Relaxed structures: I-43d Cu15Si4(110) on C2/c CaAl4O7(11-1)

2 cells of Cu15Si4(110) on 2 of CaAl4O7(11-1), with [1-11] along [112]; the film is strained by +1.0% and −2.0% in the plane and +0.8% along its normal. The learned potential PET-MAD placed the film on the substrate, for up to three pairs of terminations. DFT then relaxed up to 6 Å on each side of the interface, with the rest of the substrate held and the rest of the film rigid, and the same atoms of each slab alone.

The strained slab of I-43d Cu15Si4(110) alone (120 Cu and 32 Si atoms), relaxed in r2SCAN+rVV10:
152
Lattice="-1.4728 8.2568 0 -15.5889 0 0 0 0 26.88" pbc="T T F"
Cu -8.912 1.502 6.885
Cu -1.844 5.607 6.888
Cu -5.107 3.206 7.295
Cu -12.146 3.406 7.314
Cu -13.632 7.324 7.304
Cu -5.09 7.537 7.312
Cu -6.56 1.134 7.417
Cu -15.078 5.253 7.412
Si -2.344 1.311 7.527
Si -10.884 5.442 7.529
Cu -0.999 3.3 7.596
Cu -9.546 7.44 7.598
Cu -13.361 1.244 7.808
Cu -6.304 5.382 7.81
Si -7.484 3.23 7.904
Si -16.012 7.346 7.905
Si -11.015 1.158 7.96
Si -3.957 5.288 7.957
Cu -9.914 3.325 8.3
Cu -2.853 7.451 8.276
Si -14.316 3.288 8.515
Si -7.263 7.423 8.507
Cu -15.684 1.206 8.604
Cu -8.63 5.344 8.586
Cu -4.441 1.145 8.671
Cu -12.969 5.266 8.682
Cu -3.098 3.2 8.864
Cu -11.635 7.325 8.875
Cu -8.861 1.221 9.208
Cu -1.812 5.36 9.214
Cu -5.645 3.759 9.538
Cu -14.177 7.892 9.543
Cu -12.021 2.692 9.617
Cu -4.958 6.819 9.614
Cu -2.325 1.027 9.94
Cu -6.555 1.458 9.899
Cu -10.851 5.16 9.943
Cu -15.088 5.584 9.893
Cu -0.577 3.223 10.093
Cu -9.103 7.35 10.092
Cu -7.97 3.446 10.287
Cu -16.497 7.571 10.293
Cu -14.073 1.641 10.521
Cu -7.015 5.769 10.513
Cu -10.823 0.695 10.605
Cu -3.768 4.816 10.607
Si -4.375 2.266 10.894
Si -12.907 6.394 10.896
Cu -6.508 8.158 10.95
Cu -13.571 4.03 10.955
Cu -10.145 2.988 11.187
Cu -3.087 7.111 11.187
Si -8.401 1.141 11.502
Si -0.587 1.131 11.509
Si -9.115 5.262 11.511
Si -1.344 5.266 11.502
Cu -2.334 3.024 11.809
Cu -10.865 7.157 11.803
Cu -5.758 4.065 12.002
Cu -14.281 8.196 12.005
Si -12.218 2.282 12.064
Si -5.16 6.408 12.064
Cu -2.978 0.679 12.28
Cu -11.508 4.811 12.283
Cu -6.241 1.662 12.366
Cu -14.775 5.795 12.362
Cu -15.628 3.43 12.498
Cu -8.57 7.559 12.498
Cu -8.4 3.318 12.825
Cu -1.342 7.446 12.825
Cu -10.228 0.983 12.991
Cu -3.17 5.112 12.991
Cu -14.304 1.461 13.156
Cu -7.246 5.59 13.156
Cu -4.275 2.633 13.35
Cu -12.806 6.762 13.35
Cu -13.364 3.828 13.506
Cu -6.306 7.957 13.506
Cu -1.023 1.239 13.852
Cu -9.554 5.367 13.852
Cu -7.928 1.208 14.023
Cu -10.823 3.163 14.026
Cu -16.459 5.336 14.023
Cu -3.764 7.292 14.026
Si -6.501 3.331 14.278
Si -15.032 7.459 14.278
Cu -12.227 1.181 14.392
Cu -5.169 5.31 14.392
Cu -2.163 3.322 14.53
Cu -10.694 7.45 14.53
Si -3.24 1.085 14.824
Si -11.771 5.214 14.824
Si -15.299 3.159 14.853
Si -8.241 7.287 14.853
Cu -5.695 1.265 15.224
Cu -14.226 5.394 15.224
Si -10.036 1.274 15.437
Cu -8.668 3.228 15.361
Si -2.978 5.403 15.437
Cu -1.61 7.356 15.361
Cu -14.339 1.089 15.712
Cu -4.425 3.312 15.677
Cu -7.281 5.218 15.712
Cu -12.956 7.441 15.677
Cu -13.095 3.33 15.94
Cu -6.037 7.459 15.94
Cu -1.339 1.755 16.231
Cu -9.87 5.884 16.231
Cu -7.785 0.599 16.414
Cu -16.315 4.727 16.414
Cu -10.787 3.555 16.528
Cu -3.73 7.683 16.528
Cu -6.627 3.051 16.782
Cu -15.157 7.18 16.782
Cu -11.96 1.28 16.862
Cu -4.902 5.408 16.862
Cu -3.69 1.41 17.105
Cu -12.221 5.539 17.105
Cu -15.031 2.789 17.319
Cu -2.783 3.777 17.348
Cu -7.973 6.917 17.319
Cu -11.314 7.905 17.348
Si -0.108 0.233 17.61
Si -8.638 4.362 17.61
Cu -9.281 2.041 17.715
Cu -2.223 6.169 17.715
Cu -5.868 0.952 18.151
Cu -14.399 5.08 18.151
Si -12.721 3.227 18.397
Si -5.663 7.355 18.397
Cu -13.625 0.947 18.625
Si -4.943 3.224 18.568
Cu -6.567 5.075 18.625
Si -13.474 7.352 18.568
Cu -1.456 2.059 18.726
Cu -9.987 6.187 18.726
Si -8.034 0.345 18.905
Si -0.976 4.473 18.905
Cu -10.525 3.771 19.022
Cu -3.467 7.9 19.022
Cu -7.351 2.705 19.097
Cu -15.882 6.833 19.097
Cu -11.252 1.412 19.153
Cu -4.194 5.541 19.153
Cu -3.773 1.26 19.493
Cu -12.304 5.388 19.493
Cu -14.802 3.01 19.654
Cu -7.744 7.138 19.654
Cu -2.96 3.568 19.806
Cu -11.491 7.697 19.806
Cu -15.573 0.629 19.976
Cu -8.515 4.757 19.976

The interface (64 Al, 16 Ca, 120 Cu, 112 O and 32 Si atoms), relaxed in r2SCAN+rVV10:
344
Lattice="-1.4728 8.2568 0 -15.5889 0 0 0 0 44.8" pbc="T T F"
O -16.374 6.579 6.508
O -8.579 6.579 6.508
Ca -8.796 4.401 7.019
Ca -1.001 4.401 7.019
Ca -14.64 7.727 7.117
Ca -6.846 7.727 7.117
O -14.166 4.247 7.157
O -6.372 4.247 7.157
O -9.633 0.109 7.271
O -1.838 0.109 7.271
O -11.106 2.694 7.396
O -3.312 2.694 7.396
Al -12.831 3.06 7.632
Al -5.037 3.06 7.632
Al -9.882 7.156 7.571
Al -2.088 7.156 7.571
O -13.705 1.559 7.745
O -5.911 1.559 7.745
O -10.531 5.545 7.928
O -2.736 5.545 7.928
Al -10.139 1.45 8.25
Al -2.345 1.45 8.25
Al -14.162 4.997 8.764
Al -6.367 4.997 8.764
O -8.581 2.256 8.908
O -0.786 2.256 8.908
O -13.819 6.695 8.917
O -6.024 6.695 8.917
O -16.682 7.832 8.917
O -8.887 7.832 8.917
Al -14.855 1.274 9.043
Al -7.061 1.274 9.043
O -12.778 3.996 9.209
O -4.984 3.996 9.209
Al -11.255 4.877 9.315
Al -3.46 4.877 9.315
O -15.645 4.803 9.633
O -7.851 4.803 9.633
O -10.947 0.852 9.69
O -3.152 0.852 9.69
Al -12.816 7.487 10.124
Al -5.022 7.487 10.124
Al -8.743 3.452 10.279
Al -0.949 3.452 10.279
O -10.437 3.726 10.303
O -2.642 3.726 10.303
O -11.549 6.265 10.412
O -3.755 6.265 10.412
O -14.134 1.611 10.61
O -6.34 1.611 10.61
Ca -15.922 6.915 10.879
Ca -8.128 6.915 10.879
Ca -11.916 2.213 11.324
Ca -4.122 2.213 11.324
O -13.752 7.599 11.611
O -5.958 7.599 11.611
O -16.108 2.957 11.935
O -8.313 2.957 11.935
Al -11.212 5.556 11.99
Al -3.417 5.556 11.99
Al -14.888 1.672 12.195
Al -7.094 1.672 12.195
O -9.472 5.414 12.154
O -1.677 5.414 12.154
O -12.254 4.252 12.414
O -4.46 4.252 12.414
O -15.469 0.062 12.464
O -7.675 0.062 12.464
Al -8.656 4.234 13.163
Al -0.861 4.234 13.163
O -11.535 6.855 13.199
O -3.74 6.855 13.199
Al -13.052 7.807 13.211
Al -5.257 7.807 13.211
O -11.085 1.224 13.435
O -3.291 1.224 13.435
O -13.868 2.277 13.476
O -6.074 2.277 13.476
Al -13.375 3.951 13.7
Al -5.58 3.951 13.7
O -14.892 4.902 13.712
O -7.097 4.902 13.712
Al -9.976 7.524 13.749
Al -2.182 7.524 13.749
O -9.484 3.439 14.448
O -1.69 3.439 14.448
O -14.172 7.506 14.497
O -6.378 7.506 14.497
Al -10.066 1.829 14.716
Al -2.271 1.829 14.716
O -9.16 6.344 14.757
O -1.366 6.344 14.757
Al -15.215 6.202 14.922
Al -7.42 6.202 14.922
O -8.846 0.544 14.976
O -1.051 0.544 14.976
O -12.697 4.173 15.294
O -4.902 4.173 15.294
Ca -13.125 1.313 15.492
Ca -5.331 1.313 15.492
Ca -10.545 4.79 16.022
Ca -2.75 4.79 16.022
O -10.973 1.931 16.22
O -3.179 1.931 16.22
O -14.824 5.559 16.538
O -7.03 5.559 16.538
Al -9.928 8.159 16.592
Al -2.134 8.159 16.592
Al -13.604 4.274 16.798
Al -5.81 4.274 16.798
O -15.982 8.016 16.757
O -8.188 8.016 16.757
O -10.971 6.854 17.017
O -3.176 6.854 17.017
O -14.186 2.665 17.066
O -6.391 2.665 17.066
O -8.778 1.201 17.802
O -0.984 1.201 17.802
Al -10.295 2.153 17.814
Al -2.501 2.153 17.814
Al -15.166 6.837 17.765
Al -7.372 6.837 17.765
O -9.802 3.827 18.038
O -2.007 3.827 18.038
O -12.584 4.879 18.079
O -4.79 4.879 18.079
Al -12.091 6.554 18.303
Al -4.297 6.554 18.303
O -13.608 7.505 18.315
O -5.814 7.505 18.315
Al -15.014 1.87 18.351
Al -7.22 1.87 18.351
O -15.989 6.036 19.049
O -8.197 6.025 19.04
O -3.612 1.847 19.1
O -11.417 1.853 19.106
O -6.415 0.652 19.318
Al -8.77 4.417 19.306
Al -0.978 4.422 19.323
O -14.186 0.728 19.419
Al -12.44 0.537 19.549
Al -4.675 0.559 19.536
O -15.372 3.103 19.63
O -7.595 3.105 19.607
O -11.417 6.789 19.893
O -3.603 6.799 19.865
Ca -11.823 3.922 20.075
Ca -4.04 3.921 20.082
Ca -9.257 7.423 20.53
Ca -1.495 7.384 20.636
O -9.694 4.521 20.793
O -1.872 4.532 20.831
O -5.425 2.349 21.233
Al -14.927 2.451 21.249
Al -7.161 2.524 21.243
O -13.483 8.203 21.185
O -5.778 8.172 21.164
Al -4.547 6.878 21.345
Al -12.313 6.854 21.406
O -13.171 2.416 21.465
O -5.193 5.293 21.54
O -8.105 1.154 21.744
O -12.876 5.244 21.667
O -0.283 1.139 21.86
Al -4.668 1.253 22.35
Al -8.96 4.815 22.336
Al -12.312 1.232 22.444
O -15.213 3.771 22.438
O -7.456 3.86 22.41
Al -1.082 4.804 22.363
O -16.013 6.42 22.425
O -8.471 6.484 22.485
O -3.428 7.37 22.559
O -11.238 7.349 22.699
O -3.002 1.806 22.781
Al -1.572 0.728 22.944
O -10.658 1.783 22.909
Al -13.594 4.323 22.938
Al -5.895 4.593 22.948
Al -9.225 0.724 22.982
O -5.642 0.513 23.581
O -10.085 4.538 23.616
O -13.039 0.332 23.736
O -4.919 3.407 23.733
O -2.193 4.497 23.652
Al -15.186 6.991 23.816
Al -7.556 7.128 23.78
O -12.571 3.241 23.905
Al -3.237 3.162 23.918
Al -10.802 3.073 24.14
O -6.269 5.962 24.096
O -13.99 5.623 24.21
Cu -10.771 6.219 24.449
Cu -6.747 1.009 25.395
Cu -4.951 7.043 25.368
Cu -2.243 1.079 25.454
Cu -9.246 1.161 25.459
Cu -2.469 5.277 25.483
Cu -13.559 0.868 25.644
Si -7.984 3.061 25.837
Cu -6.536 4.924 25.826
Si -16.691 7.299 25.776
Cu -12.6 3.234 25.86
Si -13.554 5.408 25.887
Si -9.683 7.308 26.13
Cu -12.114 7.401 26.144
Si -4.5 0.811 26.306
Si -1.204 3.049 26.308
Cu -3.618 3.076 26.357
Cu -15.809 5.238 26.637
Cu -10.194 3.05 26.721
Cu -15.768 1.014 26.923
Si -11.506 1.135 26.892
Cu -8.763 5.11 26.907
Si -4.432 5.201 26.95
Cu -11.322 5.295 26.913
Cu -3.132 7.238 26.912
Cu -7.554 7.366 27.045
Cu -5.964 2.756 27.067
Cu -14.395 7.19 27.113
Cu -14.588 3.28 27.2
Cu -9.196 0.548 27.784
Cu -2.717 1.398 27.831
Cu -2.216 4.608 27.874
Cu -5.304 7.323 27.977
Cu -13.546 1.095 28.174
Cu -8.238 2.953 28.225
Cu -12.265 3.262 28.153
Cu -16.648 7.151 28.186
Cu -6.422 5.047 28.259
Cu -13.421 5.363 28.636
Cu -9.559 6.713 28.605
Cu -4.994 1.107 28.691
Cu -0.849 2.571 28.781
Cu -4.227 3.513 28.806
Cu -12.718 7.783 28.812
Si -10.222 4.304 28.936
Cu -10.625 1.888 29.206
Cu -3.758 5.928 29.232
Si -3.03 8.233 29.187
Cu -15.797 4.909 29.267
Cu -7.327 0.733 29.353
Si -7.16 7.126 29.549
Si -14.161 3.059 29.622
Si -6.367 2.98 29.665
Si -14.832 7.171 29.673
Cu -8.172 4.951 29.953
Cu -15.099 0.777 30.076
Cu -2.864 1.88 30.243
Cu -11.42 6.011 30.157
Si -9.388 0.073 30.267
Si -2.316 4.197 30.272
Cu -12.015 3.629 30.546
Cu -1.625 6.658 30.495
Cu -5.011 7.745 30.499
Cu -12.788 1.216 30.621
Cu -8.68 2.594 30.562
Cu -5.847 5.312 30.684
Cu -5.62 1.076 31.025
Cu -14.15 5.204 31.025
Cu -15.978 2.869 31.191
Cu -8.92 6.998 31.191
Cu -4.466 3.347 31.356
Cu -12.996 7.476 31.356
Cu -1.495 0.391 31.55
Cu -10.025 4.519 31.55
Cu -10.584 1.586 31.706
Cu -3.526 5.715 31.706
Cu -6.774 3.125 32.052
Cu -15.305 7.253 32.052
Cu -8.042 0.921 32.226
Cu -13.678 3.094 32.223
Cu -0.984 5.05 32.226
Cu -6.62 7.223 32.223
Si -3.721 1.089 32.478
Si -12.252 5.217 32.478
Cu -2.389 3.068 32.592
Cu -10.919 7.196 32.592
Cu -14.972 1.08 32.73
Cu -7.914 5.208 32.73
Si -12.514 0.909 33.073
Si -8.985 2.974 33.079
Si -5.456 5.038 33.073
Si -1.927 7.102 33.079
Cu -11.438 3.151 33.42
Cu -4.38 7.28 33.42
Cu -5.899 1 33.544
Cu -14.43 5.129 33.544
Si -15.78 3.157 33.631
Si -8.722 7.285 33.631
Cu -1.647 1.064 33.91
Cu -4.485 2.968 33.918
Cu -10.177 5.192 33.91
Cu -13.016 7.097 33.918
Cu -10.311 1.081 34.143
Cu -3.253 5.21 34.143
Cu -7.082 3.656 34.43
Cu -15.613 7.784 34.43
Cu -13.514 2.476 34.62
Cu -6.456 6.604 34.62
Cu -8.004 1.324 34.743
Cu -16.535 5.453 34.743
Cu -3.882 0.786 34.976
Cu -12.413 4.914 34.976
Cu -2.067 3.174 35.102
Cu -10.598 7.302 35.102
Cu -9.39 3.293 35.351
Cu -2.332 7.421 35.351
Cu -12.253 0.523 35.53
Cu -5.195 4.651 35.53
Cu -15.538 1.513 35.551
Cu -8.48 5.642 35.551
Si -5.896 2.125 35.799
Si -14.427 6.253 35.799
Cu -15.018 3.929 35.861
Cu -7.96 8.057 35.861
Cu -11.578 2.792 36.302
Cu -4.52 6.921 36.302
Si -9.978 0.971 36.583
Si -2.92 5.099 36.583
Si -2.114 1.008 36.685
Cu -3.842 2.795 36.747
Si -10.645 5.137 36.685
Cu -12.372 6.923 36.747
Cu -7.202 3.914 36.993
Cu -15.733 8.043 36.993
Si -13.714 2.193 37.137
Si -6.656 6.321 37.137
Cu -4.394 0.416 37.33
Cu -7.822 1.499 37.268
Cu -12.925 4.544 37.33
Cu -16.353 5.628 37.268
Cu -1.595 3.309 37.505
Cu -10.125 7.437 37.505
Cu -9.539 3.213 37.718
Cu -2.481 7.341 37.718
Cu -12.031 0.631 37.875
Cu -4.973 4.759 37.875
Cu -15.765 1.424 38.029
Cu -8.707 5.552 38.029
Cu -5.751 2.287 38.184
Cu -14.282 6.416 38.184
Cu -14.985 3.837 38.343
Cu -7.927 7.965 38.343

The strained slab of I-43d Cu15Si4(110) alone (120 Cu and 32 Si atoms), relaxed in r2SCAN+rVV10:
152
Lattice="-1.4728 8.2568 0 -15.5889 0 0 0 0 25.92" pbc="T T F"
Cu -2.368 0.929 6.547
Cu -10.904 5.078 6.529
Cu -9.347 1.101 6.576
Cu -2.287 5.22 6.566
Cu -12.32 2.977 6.671
Cu -5.263 7.094 6.685
Cu -13.727 0.903 6.839
Si -8.063 3.105 6.762
Cu -6.664 5.021 6.837
Si -16.597 7.235 6.76
Cu -3.538 3.096 7.039
Cu -12.066 7.234 7.076
Si -4.677 0.924 7.235
Si -1.173 3.008 7.238
Si -13.21 5.058 7.231
Si -9.7 7.14 7.238
Cu -7.108 0.99 7.554
Cu -15.644 5.12 7.554
Si -11.515 1.026 7.768
Si -4.449 5.138 7.76
Cu -10.176 3.021 7.878
Cu -5.834 2.995 7.929
Cu -14.371 7.123 7.918
Cu -3.112 7.127 7.885
Cu -0.297 0.918 8.022
Cu -8.823 5.05 8.011
Cu -14.496 3.042 8.051
Cu -7.434 7.168 8.057
Cu -2.811 1.574 8.81
Cu -11.331 5.665 8.808
Cu -9.228 0.393 8.882
Cu -2.178 4.527 8.879
Cu -12.288 3.317 9.116
Cu -5.22 7.484 9.12
Cu -8.09 2.903 9.178
Cu -16.613 7.041 9.18
Cu -13.4 0.978 9.311
Cu -6.329 5.133 9.308
Cu -5.124 1.173 9.601
Cu -13.64 5.288 9.604
Cu -0.827 2.573 9.78
Cu -4.233 3.54 9.78
Cu -9.356 6.697 9.777
Cu -12.756 7.652 9.764
Si -1.569 0.021 10.109
Si -10.097 4.139 10.114
Cu -10.766 1.787 10.184
Cu -3.711 5.926 10.179
Cu -7.351 0.757 10.412
Cu -15.876 4.887 10.397
Si -14.153 3.022 10.625
Si -7.092 7.156 10.626
Si -6.331 3.007 10.73
Si -14.856 7.129 10.731
Cu -8.056 4.9 11.049
Cu -15.119 0.77 11.053
Cu -2.896 1.851 11.247
Cu -11.426 5.979 11.245
Si -9.413 0.043 11.298
Si -2.352 4.174 11.296
Cu -8.712 2.57 11.528
Cu -1.654 6.692 11.525
Cu -12.003 3.578 11.571
Cu -4.943 7.704 11.578
Cu -12.839 1.189 11.732
Cu -5.777 5.315 11.731
Cu -5.605 1.067 12.049
Cu -14.135 5.196 12.049
Cu -15.963 2.861 12.215
Cu -8.905 6.989 12.215
Cu -4.451 3.339 12.38
Cu -12.982 7.467 12.38
Cu -1.48 0.382 12.573
Cu -10.01 4.511 12.573
Cu -10.569 1.578 12.729
Cu -3.511 5.706 12.729
Cu -6.759 3.116 13.075
Cu -15.29 7.245 13.075
Cu -8.027 0.913 13.25
Cu -13.663 3.086 13.246
Cu -0.969 5.041 13.25
Cu -6.605 7.214 13.246
Si -3.706 1.08 13.502
Si -12.237 5.208 13.502
Cu -2.373 3.059 13.615
Cu -10.904 7.187 13.615
Cu -14.957 1.071 13.753
Cu -7.899 5.199 13.753
Si -12.499 0.9 14.096
Si -8.97 2.965 14.103
Si -5.441 5.029 14.096
Si -1.912 7.094 14.103
Cu -11.423 3.143 14.444
Cu -4.365 7.271 14.444
Cu -5.884 0.992 14.567
Cu -14.415 5.12 14.567
Si -15.765 3.148 14.654
Si -8.707 7.277 14.654
Cu -1.632 1.055 14.933
Cu -4.47 2.96 14.941
Cu -10.162 5.184 14.933
Cu -13.001 7.088 14.941
Cu -10.296 1.073 15.167
Cu -3.238 5.201 15.167
Cu -7.067 3.647 15.453
Cu -15.598 7.775 15.453
Cu -13.499 2.467 15.644
Cu -6.441 6.596 15.644
Cu -7.989 1.315 15.767
Cu -16.52 5.444 15.767
Cu -3.867 0.777 16
Cu -12.398 4.905 16
Cu -2.052 3.165 16.125
Cu -10.583 7.293 16.125
Cu -9.375 3.284 16.374
Cu -2.317 7.412 16.374
Cu -12.238 0.514 16.553
Cu -15.523 1.505 16.574
Cu -5.18 4.643 16.553
Cu -8.465 5.633 16.574
Si -5.881 2.116 16.823
Si -14.412 6.245 16.823
Cu -15.003 3.92 16.884
Cu -7.945 8.048 16.884
Cu -11.563 2.784 17.325
Cu -4.505 6.912 17.325
Si -9.963 0.962 17.606
Si -2.905 5.09 17.606
Si -2.099 1 17.709
Si -10.63 5.128 17.709
Cu -3.827 2.786 17.771
Cu -12.357 6.914 17.771
Cu -7.187 3.906 18.016
Cu -15.718 8.034 18.016
Si -13.699 2.184 18.16
Si -6.641 6.313 18.16
Cu -7.807 1.491 18.292
Cu -16.338 5.619 18.292
Cu -4.379 0.407 18.353
Cu -12.91 4.536 18.353
Cu -1.579 3.3 18.529
Cu -10.11 7.428 18.529
Cu -9.524 3.204 18.741
Cu -2.466 7.332 18.741
Cu -12.016 0.622 18.898
Cu -4.958 4.75 18.898
Cu -15.75 1.415 19.052
Cu -8.692 5.543 19.052
Cu -5.736 2.279 19.207
Cu -14.267 6.407 19.207
Cu -14.97 3.828 19.366
Cu -7.912 7.956 19.366
